Relaxed structures: Pnna BiTaO4(010) on I41/amd TiO2(101)

2 cells of BiTaO4(010) on 3 of TiO2(101), with [101] along [1-3-1]; the film is strained by +3.2% and +0.8% in the plane and −1.3% along its normal. The learned potential PET-MAD placed the film on the substrate, for up to three pairs of terminations. DFT then relaxed up to 6 Å on each side of the interface, with the rest of the substrate held and the rest of the film rigid, and the same atoms of each slab alone.

The interface (16 Bi, 136 O, 16 Ta and 36 Ti atoms), relaxed in r2SCAN+rVV10:
204
Lattice="-5.678 -5.1208 0 5.678 -5.1208 0 0 0 57.6" pbc="T T F"
O -0.004 -9.292 6.927
O -1.897 -4.171 6.927
O 1.888 -4.171 6.927
O -1.895 -7.179 7.56
O 1.89 -7.179 7.56
O -0.002 -2.058 7.56
Ti -0.004 -7.681 7.782
Ti -1.896 -2.56 7.782
Ti 1.889 -2.56 7.782
O -3.788 -5.726 8.331
O -0.003 -5.726 8.331
O 3.782 -5.726 8.331
Ti -1.901 -5.349 8.349
Ti 1.884 -5.349 8.349
Ti -0.009 -0.228 8.349
O -0.002 -8.616 9.291
O -1.895 -3.495 9.291
O 1.891 -3.495 9.291
O -1.894 -5.74 10.388
O 1.891 -5.74 10.388
O -0.001 -0.619 10.388
Ti 0.004 -9.104 11.185
Ti -1.888 -3.983 11.185
Ti 1.897 -3.983 11.185
O -3.785 -3.581 11.312
O 0 -3.581 11.312
O 3.785 -3.581 11.312
O 0 -7.223 11.867
O -1.893 -2.102 11.867
O 1.893 -2.102 11.867
Ti -1.893 -6.856 12.013
Ti 1.893 -6.856 12.013
Ti 0 -1.735 12.013
O 0 -10.133 12.746
O -1.893 -5.012 12.746
O 1.893 -5.012 12.746
O -1.893 -7.189 13.918
O 1.893 -7.189 13.918
O 0 -2.068 13.918
Ti -1.893 -5.345 14.651
Ti 1.893 -5.345 14.651
Ti 0 -0.224 14.651
O -3.785 -4.978 14.797
O 0 -4.978 14.797
O 3.785 -4.978 14.797
O 0 -8.622 15.384
O -1.893 -3.501 15.384
O 1.893 -3.501 15.384
Ti -1.893 -8.255 15.53
Ti 1.893 -8.255 15.53
Ti 0 -3.134 15.53
O -1.893 -6.411 16.264
O 1.893 -6.411 16.264
O 0 -1.291 16.264
O -3.785 -3.467 17.435
O 0 -3.467 17.435
O 3.785 -3.467 17.435
Ti -1.893 -6.744 18.168
Ti 1.893 -6.744 18.168
Ti 0 -1.623 18.168
O -3.785 -6.377 18.314
O 0 -6.377 18.314
O 3.785 -6.377 18.314
O 0 -10.021 18.901
O -1.893 -4.9 18.901
O 1.893 -4.9 18.901
Ti -3.785 -4.533 19.047
Ti 0 -4.533 19.047
Ti 3.785 -4.533 19.047
O -1.893 -7.81 19.781
O 1.893 -7.81 19.781
O 0 -2.69 19.781
O -3.785 -4.866 20.952
O 0 -4.866 20.952
O 3.785 -4.866 20.952
Ti -1.893 -8.143 21.685
Ti 1.893 -8.143 21.685
Ti 0 -3.022 21.685
O 0.003 -7.777 21.806
O -1.893 -2.654 21.801
O 1.894 -2.672 21.831
O -1.897 -6.305 22.403
O 1.893 -6.303 22.415
O 0.009 -1.183 22.397
Ti -0.004 -5.912 22.526
Ti 3.79 -5.917 22.503
Ti -3.783 -5.896 22.556
O -3.78 -4.128 23.312
O -0.023 -4.126 23.295
O 3.813 -4.123 23.292
O -0.032 -6.361 24.425
O 3.828 -6.354 24.392
O -3.779 -6.348 24.482
Ti 3.774 -4.428 25.247
Ti -3.79 -4.471 25.346
Ti 0.032 -4.432 25.273
O 1.903 -4.034 25.281
O 0 -9.215 25.402
O -1.883 -4.087 25.401
Ti -1.897 -2.121 25.937
Ti 0.026 -7.224 26.002
O 1.898 -7.745 26.069
O 0.003 -2.639 26.138
Ti 1.898 -2.121 26.066
O -1.878 -7.783 26.178
O 0.104 -5.576 26.739
O 3.678 -5.603 26.714
O -3.758 -5.602 26.823
Bi -1.346 -4.279 28.765
Bi 4.441 -4.226 28.779
O 2.418 -3.455 29.048
O -3.311 -3.416 29.149
O -0.645 -7.328 29.169
O -0.699 -2.319 29.21
O -5.269 -5.057 30.34
O 0.394 -5.024 30.271
O 3.479 -5.352 30.39
O -2.218 -5.338 30.44
Ta 1.898 -3.99 30.817
Ta -3.793 -3.981 30.877
Ta -0.847 -6.684 30.977
Ta -0.862 -1.58 30.986
O -2.101 -7.966 31.52
O 0.788 -7.651 31.55
O 0.813 -2.537 31.504
O -2.121 -2.826 31.601
O 2.161 -4.827 32.638
O -0.657 -5.783 32.747
O -3.515 -4.819 32.694
O -0.663 -0.677 32.763
Bi -1.59 -4.181 33.829
Bi 4.087 -4.181 33.829
Bi 1.283 -6.406 33.853
Bi 1.283 -1.285 33.853
O -2.487 -5.762 34.968
O 3.191 -5.762 34.968
O -5.343 -4.847 34.978
O 0.335 -4.847 34.978
O -0.913 -7.864 36.11
O 1.9 -7.828 36.111
O -0.913 -2.743 36.11
O 1.9 -2.707 36.111
Ta 0.689 -9.155 36.74
Ta -2.149 -6.594 36.743
Ta 3.529 -6.594 36.743
Ta 0.689 -4.034 36.74
O -3.752 -5.303 37.373
O -0.944 -5.264 37.377
O 1.926 -5.303 37.373
O 4.734 -5.264 37.377
O 0.349 -8.32 38.515
O -2.498 -7.408 38.507
O 0.349 -3.199 38.515
O -2.498 -2.287 38.507
Bi -1.552 -3.85 39.631
Bi 4.126 -3.85 39.631
Bi 1.253 -6.743 39.655
Bi 1.253 -1.622 39.655
O -0.657 -7.384 40.765
O -3.483 -3.19 40.774
O 2.195 -3.19 40.774
O -0.657 -2.263 40.765
O -5.044 -5.324 41.913
O -2.233 -5.285 41.913
O 0.634 -5.324 41.913
O 3.445 -5.285 41.913
Ta -0.995 -6.554 42.542
Ta -3.834 -3.994 42.542
Ta 1.844 -3.994 42.542
Ta -0.995 -1.434 42.542
O -2.205 -7.884 43.17
O 0.606 -7.846 43.172
O -2.205 -2.763 43.17
O 0.606 -2.725 43.172
O -0.645 -5.75 44.311
O -3.497 -4.822 44.321
O 2.181 -4.822 44.321
O -0.645 -0.629 44.311
Bi -1.59 -4.181 45.431
Bi 4.087 -4.181 45.431
Bi 1.283 -6.406 45.456
Bi 1.283 -1.285 45.456
O -5.318 -4.805 46.516
O 0.36 -4.806 46.516
O -2.491 -5.74 46.617
O 3.187 -5.74 46.617
O -0.874 -7.887 47.675
O 2.026 -7.921 47.665
O -0.874 -2.766 47.675
O 2.026 -2.8 47.665
Ta 0.648 -9.037 48.289
Ta 0.648 -3.916 48.289
Ta -2.078 -6.578 48.385
Ta 3.599 -6.578 48.385
O -3.847 -5.398 48.905
O 1.831 -5.398 48.905
O -0.811 -5.334 48.926
O 4.867 -5.334 48.926
O 0.504 -8.207 50.026
O 0.504 -3.086 50.026
O -2.512 -7.174 50.17
O 3.166 -7.174 50.17
Bi 1.298 -6.435 50.683
Bi 1.298 -1.314 50.683

The strained slab of Pnna BiTaO4(010) alone (16 Bi, 64 O and 16 Ta atoms), relaxed in r2SCAN+rVV10:
96
Lattice="-5.678 -5.1208 0 5.678 -5.1208 0 0 0 35.84" pbc="T T F"
Bi -1.381 -4.23 6.995
Bi 4.297 -4.23 6.995
O -3.321 -3.44 7.41
O 2.357 -3.44 7.41
O -0.708 -7.472 7.529
O -0.708 -2.351 7.529
O -5.28 -5.1 8.551
O 0.398 -5.1 8.551
O -2.19 -5.306 8.677
O 3.488 -5.306 8.677
Ta -3.847 -4.007 9.142
Ta 1.831 -4.007 9.142
Ta -0.907 -6.7 9.283
Ta -0.906 -1.579 9.283
O -2.215 -7.89 9.883
O 0.707 -7.728 9.857
O -2.215 -2.769 9.883
O 0.707 -2.607 9.857
O -3.497 -4.858 10.93
O 2.18 -4.858 10.93
O -0.64 -5.785 11.036
O -0.64 -0.664 11.036
Bi 1.301 -6.417 12.132
Bi -1.573 -4.192 12.108
Bi 4.105 -4.192 12.108
Bi 1.301 -1.296 12.132
O -2.469 -5.773 13.246
O 3.209 -5.773 13.246
O -5.325 -4.858 13.257
O 0.353 -4.858 13.257
O -0.895 -7.875 14.389
O 1.917 -7.839 14.39
O -0.895 -2.754 14.389
O 1.917 -2.718 14.39
Ta 0.707 -9.166 15.019
Ta -2.131 -6.605 15.022
Ta 3.546 -6.605 15.022
Ta 0.707 -4.045 15.019
O -3.734 -5.313 15.652
O -0.927 -5.275 15.655
O 1.944 -5.313 15.652
O 4.752 -5.275 15.655
O 0.367 -8.331 16.794
O -2.48 -7.418 16.786
O 0.367 -3.21 16.794
O -2.48 -2.298 16.786
Bi 1.271 -6.754 17.934
Bi -1.535 -3.86 17.91
Bi 4.143 -3.86 17.91
Bi 1.271 -1.633 17.934
O -0.639 -7.395 19.044
O -0.639 -2.274 19.044
O -3.465 -3.2 19.053
O 2.213 -3.201 19.053
O -5.026 -5.335 20.192
O -2.216 -5.296 20.192
O 0.652 -5.335 20.192
O 3.462 -5.296 20.192
Ta -0.977 -6.565 20.821
Ta -3.816 -4.004 20.821
Ta 1.862 -4.004 20.821
Ta -0.977 -1.444 20.821
O -2.188 -7.895 21.449
O -2.187 -2.774 21.449
O 0.624 -7.857 21.451
O 0.624 -2.736 21.451
O -0.627 -5.761 22.59
O -3.479 -4.833 22.6
O 2.199 -4.833 22.6
O -0.627 -0.64 22.59
Bi 1.301 -6.417 23.735
Bi -1.573 -4.192 23.71
Bi 4.105 -4.192 23.71
Bi 1.301 -1.296 23.735
O -5.3 -4.816 24.795
O 0.378 -4.816 24.795
O -2.473 -5.751 24.896
O 3.205 -5.751 24.896
O 2.044 -7.932 25.944
O 2.044 -2.811 25.944
O -0.856 -7.898 25.953
O -0.856 -2.777 25.953
Ta 0.666 -9.047 26.568
Ta 0.666 -3.927 26.568
Ta -2.061 -6.588 26.664
Ta 3.617 -6.588 26.664
O -3.829 -5.409 27.184
O 1.849 -5.409 27.184
O -0.793 -5.345 27.205
O 4.885 -5.345 27.205
O 0.522 -8.217 28.305
O 0.522 -3.097 28.305
O -2.494 -7.184 28.45
O 3.184 -7.185 28.45
Bi 1.315 -6.446 28.962
Bi 1.315 -1.325 28.962
